Relaxed crystal structures

Zr3Pt4Sb4 (I-42m), relaxed in r2SCAN+rVV10:
{"group": "I-42m", "cell": {"a": 6.359, "c": 12.491}, "sites": [["Zr", "2b", 0, 0, 0.5], ["Zr", "4d", 0, 0.5, 0.25], ["Pt", "8i", 0.2639, 0.2639, 0.1304], ["Sb", "4c", 0, 0.5, 0], ["Sb", "4e", 0, 0, 0.234]]}

Ba3Mg3Sb4 (I-43d), relaxed in r2SCAN+rVV10:
{"group": "I-43d", "cell": {"a": 10.842}, "sites": [["Ba", "12a", 0.375, 0, 0.25], ["Mg", "12b", 0.875, 0, 0.25], ["Sb", "16c", 0.0688, 0.0688, 0.0688]]}

AlSb (I-43d), relaxed in r2SCAN+rVV10:
{"group": "I-43d", "cell": {"a": 8.778}, "sites": [["Al", "12b", 0.875, 0, 0.25], ["Sb", "12a", 0.375, 0, 0.25]]}

Sb2Te3 (I-43d), relaxed in r2SCAN+rVV10:
{"group": "I-43d", "cell": {"a": 11.762}, "sites": [["Sb", "16c", 0.0767, 0.0767, 0.0767], ["Te", "24d", 0.2235, 0, 0.25]]}

Ca3Sb2 (I-43d), relaxed in r2SCAN:
{"group": "I-43d", "cell": {"a": 10.965}, "sites": [["Sb", "16c", 0.029, 0.029, 0.029], ["Ca", "24d", 0.2147, 0, 0.25]]}

Hf3Pt3Sb4 (I-43d), relaxed in r2SCAN+rVV10:
{"group": "I-43d", "cell": {"a": 9.367}, "sites": [["Hf", "12a", 0.375, 0, 0.25], ["Pt", "12b", 0.875, 0, 0.25], ["Sb", "16c", 0.0919, 0.0919, 0.0919]]}
